Relaxed structures from a DFT study of these cases:
- tricarbonyl(trimethylenemethane)ruthenium adsorbed on a full inhibitor layer of methanethiol (bound by MeSH → CH3S* + ½ H2; 6.3 per nm²) on bare Ru(0001)
- the reaction Ru(tmm)(CO)3 → Ru(tmm)(CO)2* + CO* (Ru(tmm)(CO)3 = tricarbonyl(trimethylenemethane)ruthenium) at a full inhibitor layer of methanethiol (bound by MeSH → CH3S* + ½ H2; 6.3 per nm²) on bare Ru(0001)
- the reaction [CH3S]* + Ru(tmm)(CO)3 → [CH3S]Ru(tmm)(CO)2* + CO (Ru(tmm)(CO)3 = tricarbonyl(trimethylenemethane)ruthenium) at a full inhibitor layer of methanethiol (bound by MeSH → CH3S* + ½ H2; 6.3 per nm²) on bare Ru(0001)
- the reaction Ru(tmm)(CO)3 → C7H5O3Ru* + H* (by C-H scission; Ru(tmm)(CO)3 = tricarbonyl(trimethylenemethane)ruthenium) at a full inhibitor layer of methanethiol (bound by MeSH → CH3S* + ½ H2; 6.3 per nm²) on bare Ru(0001)
- tricarbonyl(trimethylenemethane)ruthenium adsorbed on a full inhibitor layer of methanethiol (bound by MeSH → CH3S* + ½ H2; 6.3 per nm²), less one molecule per cell, on bare Ru(0001)
- the reaction [CH3S]* + Ru(tmm)(CO)3 → [CH3S]Ru(tmm)(CO)2* + CO (Ru(tmm)(CO)3 = tricarbonyl(trimethylenemethane)ruthenium) at a full inhibitor layer of methanethiol (bound by MeSH → CH3S* + ½ H2; 6.3 per nm²), less one molecule per cell, on bare Ru(0001)
- the reaction Ru(tmm)(CO)3 → C7H5O3Ru* + H* (by C-H scission; Ru(tmm)(CO)3 = tricarbonyl(trimethylenemethane)ruthenium) at a full inhibitor layer of methanethiol (bound by MeSH → CH3S* + ½ H2; 6.3 per nm²), less one molecule per cell, on bare Ru(0001)
- the reaction Ru(tmm)(CO)3 → Ru(tmm)(CO)2* + CO* (Ru(tmm)(CO)3 = tricarbonyl(trimethylenemethane)ruthenium) at a full inhibitor layer of methanethiol (bound by MeSH → CH3S* + ½ H2; 6.3 per nm²), less one molecule per cell, on bare Ru(0001)

They can include metastable forms and reference structures, such as a clean host or a free molecule. Learned potentials proposed many of the starting structures, and made any amorphous part.

A slab (C9H27Ru100S9), relaxed in r2SCAN+rVV10 with the first 50 atoms held:
145
Lattice="13.485 0 0 -6.7425 11.6784 0 0 0 25" pbc="T T F"
Ru 0 1.557 6
Ru 2.697 1.557 6
Ru 5.394 1.557 6
Ru 8.091 1.557 6
Ru 10.788 1.557 6
Ru -1.349 3.893 6
Ru 1.348 3.893 6
Ru 4.045 3.893 6
Ru 6.742 3.893 6
Ru 9.439 3.893 6
Ru -2.697 6.229 6
Ru 0 6.229 6
Ru 2.697 6.229 6
Ru 5.394 6.229 6
Ru 8.091 6.229 6
Ru -4.046 8.564 6
Ru -1.349 8.564 6
Ru 1.348 8.564 6
Ru 4.045 8.564 6
Ru 6.742 8.564 6
Ru -5.394 10.9 6
Ru -2.697 10.9 6
Ru 0 10.9 6
Ru 2.697 10.9 6
Ru 5.394 10.9 6
Ru 1.348 0.779 8.126
Ru 4.045 0.779 8.126
Ru 6.742 0.779 8.126
Ru 9.439 0.779 8.126
Ru 12.136 0.779 8.126
Ru 0 3.114 8.126
Ru 2.697 3.114 8.126
Ru 5.394 3.114 8.126
Ru 8.091 3.114 8.126
Ru 10.788 3.114 8.126
Ru -1.349 5.45 8.126
Ru 1.348 5.45 8.126
Ru 4.045 5.45 8.126
Ru 6.742 5.45 8.126
Ru 9.439 5.45 8.126
Ru -2.697 7.786 8.126
Ru 0 7.786 8.126
Ru 2.697 7.786 8.126
Ru 5.394 7.786 8.126
Ru 8.091 7.786 8.126
Ru -4.046 10.121 8.126
Ru -1.349 10.121 8.126
Ru 1.348 10.121 8.126
Ru 4.045 10.121 8.126
Ru 6.742 10.121 8.126
Ru 2.697 1.546 10.239
Ru 5.391 1.544 10.238
Ru 10.804 1.544 10.248
Ru 8.092 1.556 10.242
Ru -1.342 3.885 10.233
Ru 6.748 3.881 10.234
Ru 9.447 3.888 10.222
Ru 0.013 6.22 10.242
Ru 2.707 6.223 10.226
Ru 8.108 6.233 10.236
Ru -4.039 8.566 10.221
Ru 1.36 8.574 10.235
Ru 6.747 8.556 10.231
Ru -5.373 10.899 10.24
Ru 0.009 10.897 10.245
Ru 2.699 10.892 10.213
Ru 0.013 1.553 10.251
Ru 1.351 3.897 10.251
Ru 4.048 3.901 10.269
Ru -2.692 6.24 10.279
Ru 5.379 6.221 10.268
Ru -1.363 8.551 10.27
Ru 4.054 8.577 10.277
Ru -2.704 10.89 10.259
Ru 5.382 10.899 10.267
Ru 1.363 0.795 12.331
Ru 4.071 0.768 12.341
Ru 6.695 0.781 12.325
Ru 9.439 0.789 12.298
Ru 12.14 0.807 12.295
Ru 0.017 3.079 12.333
Ru 2.696 3.087 12.272
Ru 5.411 3.113 12.301
Ru 8.117 3.088 12.308
Ru 10.818 3.088 12.309
Ru -1.298 5.417 12.306
Ru 1.355 5.416 12.316
Ru 9.423 5.432 12.314
Ru 6.764 5.47 12.297
Ru 0.006 7.81 12.303
Ru 2.681 7.779 12.292
Ru 5.446 7.787 12.309
Ru 8.091 7.769 12.281
Ru -1.318 10.133 12.276
Ru 1.318 10.095 12.307
Ru 6.724 10.119 12.282
Ru -4.054 10.164 12.329
Ru 4.074 5.438 12.589
Ru -2.665 7.758 12.576
Ru 4.103 10.108 12.586
S 9.479 3.843 14.011
S 5.6 4.553 14.048
S -4.238 8.607 14.025
S 2.509 10.987 13.995
S 2.569 6.368 14.05
S -1.15 6.892 14.055
S 5.631 9.46 14.205
S 5.373 0.76 14.315
S 0.658 1.912 14.281
H 2.763 3.198 14.602
H -0.918 10.007 14.627
C 2.038 2.671 15.24
C -1.406 10.812 15.197
H -2.447 10.552 15.386
H 5.495 11.576 15.383
C 5.808 10.571 15.665
H 2.559 1.871 15.767
C 9.676 3.591 15.815
C 2.935 6.701 15.817
H 9.105 7.002 15.79
C -4.461 8.089 15.77
C 2.458 10.943 15.82
H 1.603 3.388 15.939
C 5.479 4.403 15.862
C -1.229 7.011 15.877
H 3.882 7.241 15.859
H 6.867 10.591 15.924
H 9.56 2.525 16.009
H 4.538 3.914 16.112
H 10.677 3.92 16.094
H 8.019 8.394 16.061
H 2.539 9.906 16.145
H -0.866 10.934 16.14
H 1.497 11.368 16.111
H 6.314 3.777 16.176
H -2.118 6.491 16.233
H 2.124 7.323 16.198
H -1.252 8.063 16.162
H 3.276 11.541 16.218
H 8.913 4.164 16.343
H 5.545 5.396 16.305
H -0.331 6.527 16.262
H 2.987 5.764 16.371
H -3.713 8.559 16.409
H 5.215 10.18 16.492

A slab (C16H33O3Ru101S9), relaxed in r2SCAN+rVV10 with the first 50 atoms held:
162
Lattice="13.485 0 0 -6.7425 11.6784 0 0 0 27.5" pbc="T T F"
Ru 0 1.557 6
Ru 2.697 1.557 6
Ru 5.394 1.557 6
Ru 8.091 1.557 6
Ru 10.788 1.557 6
Ru -1.349 3.893 6
Ru 1.348 3.893 6
Ru 4.045 3.893 6
Ru 6.742 3.893 6
Ru 9.439 3.893 6
Ru -2.697 6.229 6
Ru 0 6.229 6
Ru 2.697 6.229 6
Ru 5.394 6.229 6
Ru 8.091 6.229 6
Ru -4.046 8.564 6
Ru -1.349 8.564 6
Ru 1.348 8.564 6
Ru 4.045 8.564 6
Ru 6.742 8.564 6
Ru -5.394 10.9 6
Ru -2.697 10.9 6
Ru 0 10.9 6
Ru 2.697 10.9 6
Ru 5.394 10.9 6
Ru 1.348 0.779 8.126
Ru 4.045 0.779 8.126
Ru 6.742 0.779 8.126
Ru 9.439 0.779 8.126
Ru 12.136 0.779 8.126
Ru 0 3.114 8.126
Ru 2.697 3.114 8.126
Ru 5.394 3.114 8.126
Ru 8.091 3.114 8.126
Ru 10.788 3.114 8.126
Ru -1.349 5.45 8.126
Ru 1.348 5.45 8.126
Ru 4.045 5.45 8.126
Ru 6.742 5.45 8.126
Ru 9.439 5.45 8.126
Ru -2.697 7.786 8.126
Ru 0 7.786 8.126
Ru 2.697 7.786 8.126
Ru 5.394 7.786 8.126
Ru 8.091 7.786 8.126
Ru -4.046 10.121 8.126
Ru -1.349 10.121 8.126
Ru 1.348 10.121 8.126
Ru 4.045 10.121 8.126
Ru 6.742 10.121 8.126
Ru 2.706 1.539 10.247
Ru 0.009 1.564 10.243
Ru 5.4 1.554 10.244
Ru 1.357 3.89 10.237
Ru 6.745 3.879 10.231
Ru 9.442 3.882 10.223
Ru 0.006 6.213 10.233
Ru 2.706 6.219 10.213
Ru 8.105 6.233 10.229
Ru -4.042 8.569 10.21
Ru 1.356 8.567 10.22
Ru 6.752 8.555 10.231
Ru -5.383 10.912 10.244
Ru -2.698 10.884 10.247
Ru -0.002 10.901 10.238
Ru 2.705 10.903 10.221
Ru 8.112 1.558 10.259
Ru 10.801 1.55 10.258
Ru -1.353 3.877 10.271
Ru 4.053 3.908 10.282
Ru -2.691 6.24 10.276
Ru 5.383 6.207 10.261
Ru -1.365 8.548 10.253
Ru 4.057 8.568 10.266
Ru 5.368 10.896 10.259
Ru 4.049 0.768 12.275
Ru 6.704 0.773 12.327
Ru 12.215 0.753 12.341
Ru 0.048 3.098 12.328
Ru 2.706 3.083 12.272
Ru 5.416 3.081 12.325
Ru 8.098 3.103 12.305
Ru -1.304 5.429 12.315
Ru 1.353 5.429 12.291
Ru 6.756 5.459 12.292
Ru 9.411 5.453 12.298
Ru 0.002 7.795 12.282
Ru 2.673 7.767 12.28
Ru 5.445 7.786 12.306
Ru 8.095 7.764 12.285
Ru 1.327 10.079 12.275
Ru 6.744 10.149 12.293
Ru -4.053 10.165 12.308
Ru -1.327 10.164 12.321
Ru 1.345 0.799 12.357
Ru 9.437 0.761 12.437
Ru 10.801 3.128 12.462
Ru 4.085 5.434 12.569
Ru -2.662 7.774 12.552
Ru 4.083 10.055 12.571
C 10.964 1.542 13.696
S 9.319 3.975 14.038
S 2.508 6.338 14.027
S -4.221 8.665 13.992
S 2.474 10.837 14.021
S 5.61 4.597 14.078
S -1.157 6.963 14.067
S 5.59 9.225 14.089
S 0.803 2.07 14.329
H 3.132 2.955 14.306
S -0.822 11.34 14.294
H 3.582 0.473 14.585
O 11.163 1.367 14.908
C 2.282 2.881 15.018
C 4.502 0.419 15.185
H 2.012 3.877 15.357
H -0.318 4.336 15.368
H 4.803 1.415 15.508
H 2.642 2.269 15.846
C 9.076 3.587 15.809
C 5.394 5.036 15.842
C 2.289 6.608 15.831
C -1.254 7.399 15.832
C -4.371 8.614 15.803
C 2.343 11.037 15.822
H 8.062 3.204 15.913
H 5.39 6.124 15.907
H 1.729 7.538 15.922
H -1.127 8.48 15.907
C 5.151 9.288 15.858
H -1.946 4.564 16.05
H 4.21 8.758 15.989
H 1.389 11.537 15.987
H 9.81 2.827 16.071
H 8.988 7.576 16.111
H -5.248 9.209 16.052
H -2.455 11.468 16.052
C -0.98 4.082 16.204
H 4.458 4.614 16.208
H -2.217 7.079 16.219
H 5.061 10.333 16.151
H 3.177 11.649 16.157
H 1.719 5.787 16.269
H 3.259 6.7 16.315
H -3.49 9.06 16.26
H 2.34 10.054 16.291
Ru -0.725 1.921 16.384
H 9.228 4.487 16.402
H 6.238 4.628 16.397
H -0.469 6.86 16.359
H 5.95 8.808 16.423
C 0.15 0.313 16.832
O -5.896 11.158 17.239
H 1.489 3.158 17.266
C -0.384 4.237 17.55
C 0.5 3.049 17.708
C 11.568 1.779 17.769
H -1.57 5.788 18.378
C -0.79 5.051 18.539
O 10.813 1.656 18.635
H 0.605 2.69 18.733
H -0.402 4.951 19.546

A slab (C15H33O2Ru101S9), relaxed in r2SCAN+rVV10 with the first 50 atoms held:
160
Lattice="13.485 0 0 -6.7425 11.6784 0 0 0 27.5" pbc="T T F"
Ru 0 1.557 6
Ru 2.697 1.557 6
Ru 5.394 1.557 6
Ru 8.091 1.557 6
Ru 10.788 1.557 6
Ru -1.349 3.893 6
Ru 1.348 3.893 6
Ru 4.045 3.893 6
Ru 6.742 3.893 6
Ru 9.439 3.893 6
Ru -2.697 6.229 6
Ru 0 6.229 6
Ru 2.697 6.229 6
Ru 5.394 6.229 6
Ru 8.091 6.229 6
Ru -4.046 8.564 6
Ru -1.349 8.564 6
Ru 1.348 8.564 6
Ru 4.045 8.564 6
Ru 6.742 8.564 6
Ru -5.394 10.9 6
Ru -2.697 10.9 6
Ru 0 10.9 6
Ru 2.697 10.9 6
Ru 5.394 10.9 6
Ru 1.348 0.779 8.126
Ru 4.045 0.779 8.126
Ru 6.742 0.779 8.126
Ru 9.439 0.779 8.126
Ru 12.136 0.779 8.126
Ru 0 3.114 8.126
Ru 2.697 3.114 8.126
Ru 5.394 3.114 8.126
Ru 8.091 3.114 8.126
Ru 10.788 3.114 8.126
Ru -1.349 5.45 8.126
Ru 1.348 5.45 8.126
Ru 4.045 5.45 8.126
Ru 6.742 5.45 8.126
Ru 9.439 5.45 8.126
Ru -2.697 7.786 8.126
Ru 0 7.786 8.126
Ru 2.697 7.786 8.126
Ru 5.394 7.786 8.126
Ru 8.091 7.786 8.126
Ru -4.046 10.121 8.126
Ru -1.349 10.121 8.126
Ru 1.348 10.121 8.126
Ru 4.045 10.121 8.126
Ru 6.742 10.121 8.126
Ru 2.705 1.548 10.241
Ru 5.399 1.551 10.235
Ru 8.091 1.559 10.236
Ru 1.347 3.886 10.249
Ru 6.742 3.884 10.233
Ru 9.442 3.892 10.227
Ru 0.007 6.213 10.239
Ru 2.704 6.221 10.218
Ru 8.102 6.233 10.244
Ru -4.043 8.565 10.22
Ru -1.362 8.552 10.248
Ru 1.36 8.567 10.223
Ru 6.736 8.554 10.221
Ru -5.373 10.891 10.248
Ru -0.003 10.895 10.243
Ru 2.701 10.894 10.215
Ru 10.799 1.545 10.262
Ru 0.009 1.553 10.254
Ru -1.343 3.894 10.26
Ru 4.046 3.909 10.276
Ru -2.693 6.243 10.282
Ru 5.377 6.218 10.273
Ru 4.053 8.58 10.273
Ru -2.703 10.874 10.267
Ru 5.386 10.897 10.259
Ru 1.373 0.785 12.324
Ru 4.038 0.781 12.275
Ru 6.705 0.785 12.31
Ru 9.436 0.781 12.309
Ru 12.133 0.804 12.299
Ru 2.7 3.083 12.273
Ru 5.393 3.091 12.319
Ru 8.106 3.094 12.298
Ru 10.805 3.093 12.32
Ru -1.295 5.424 12.316
Ru 1.344 5.426 12.303
Ru 9.418 5.436 12.309
Ru 6.754 5.474 12.312
Ru -0.014 7.795 12.276
Ru 2.686 7.783 12.3
Ru 5.437 7.797 12.283
Ru 8.065 7.774 12.289
Ru 1.35 10.088 12.282
Ru 6.738 10.114 12.286
Ru -4.045 10.151 12.339
Ru -1.317 10.168 12.336
Ru 0.003 3.06 12.358
Ru -2.656 7.761 12.525
Ru 4.08 5.436 12.593
Ru 4.133 10.106 12.613
S 9.387 3.898 14.016
S 2.512 6.325 14.029
S 2.514 10.912 14.005
S 5.58 4.533 14.078
S -4.229 8.513 14.054
S -1.134 7.119 14.15
S 0.643 1.801 14.3
S 5.721 10.27 14.348
S -0.78 11.4 14.286
H 3.626 0.522 14.587
H 2.698 3.094 14.576
H 5.723 7.854 14.697
H 10.864 1.946 15.138
C 4.564 0.526 15.162
C 1.936 2.674 15.251
C 5.685 8.738 15.348
H 4.852 1.55 15.395
H -1.645 4.417 15.433
H -3.589 6.821 15.644
H -1.761 8.939 15.627
C -4.253 7.682 15.704
C -1.056 8.114 15.704
H 1.431 3.481 15.781
C 8.941 3.912 15.791
H -0.047 8.515 15.776
C 2.435 10.581 15.787
H 2.405 1.977 15.946
C 5.257 4.521 15.881
H 8.194 4.695 15.913
C 2.446 6.389 15.855
H 8.208 7.353 15.869
H 4.766 8.74 15.935
H 2.411 9.498 15.918
H 8.533 2.932 16.035
H 6.548 8.752 16.014
Ru 13.029 0.349 16.093
C 11.318 1.711 16.1
H 4.286 4.063 16.061
H 1.499 6.859 16.116
H -2.359 11.636 16.076
C -1.058 3.989 16.236
H 3.283 6.979 16.225
H 1.514 11.034 16.153
H 6.042 3.929 16.35
H 2.478 5.379 16.258
H 5.279 5.545 16.254
H 3.31 11.023 16.258
H 9.834 4.116 16.382
H -1.287 7.463 16.547
H -3.943 8.384 16.475
C -5.52 11.239 16.493
H -0.257 4.603 16.639
C -1.238 2.722 16.66
H 10.568 1.383 16.823
O -4.543 10.802 16.93
C 5.483 11.065 17.424
C -0.311 1.966 17.525
H 0.668 2.414 17.702
O 5.002 10.496 18.308
H -0.745 1.632 18.468
